Relaxed surfaces of Pb4GeTeS4 (R3m)

Miller indices refer to the conventional cell with roughly a = 4.2 Å, c = 53.0 Å. A slab's termination, or an adsorbate's site, needn't be the most stable one. Unless it was free, the lattice is the bulk crystal's, which may come from another functional.

A (11-20) slab with OH added as an adsorbate (Ge4HOPb16S16Te4), relaxed in RPBE with the first 20 atoms held:
42
Lattice="7.4233 0 0 2.4744 18.2241 0 0 0 20.8488" pbc="T T F"
Te 7.412 15.777 6.087
S 2.37 1.539 6.241
Pb 5.164 3.586 6.232
S 7.285 5.18 6.241
Pb 2.677 7.223 6.234
S 4.794 8.828 6.244
Pb 7.592 10.852 6.228
Pb 2.697 18.197 6.162
S 2.24 12.514 6.374
Ge 5.257 14.138 6.362
Pb 3.712 0.041 8.103
S 6.186 1.521 8.103
Pb 1.237 3.675 8.103
S 3.712 5.162 8.103
Pb 6.186 7.318 8.103
S 1.237 8.807 8.103
Pb 3.712 10.961 8.103
S 6.186 12.449 8.103
Ge 8.661 14.237 8.103
Te 3.712 15.781 8.103
Pb 5.121 3.366 10.746
Pb 2.649 7.026 10.728
S 4.915 8.95 10.72
Pb 7.427 10.526 10.662
Te 7.617 15.802 10.732
S 2.817 1.266 10.79
S 7.559 5.134 10.825
S 2.42 12.396 10.875
Pb 2.895 17.992 10.916
Ge 5.247 14.323 11.232
Ge 8.644 13.768 12.433
S 6.484 1.606 12.512
S 3.886 5.205 12.499
S 1.327 8.857 12.451
S 6.434 12.683 12.494
Pb 3.558 10.448 12.566
Pb 6.498 17.986 12.697
Pb 6.253 6.626 12.841
Pb 1.141 3.538 12.879
Te 4.013 15.948 13.092
O 7.169 4.891 14.22
H 6.441 4.353 14.578
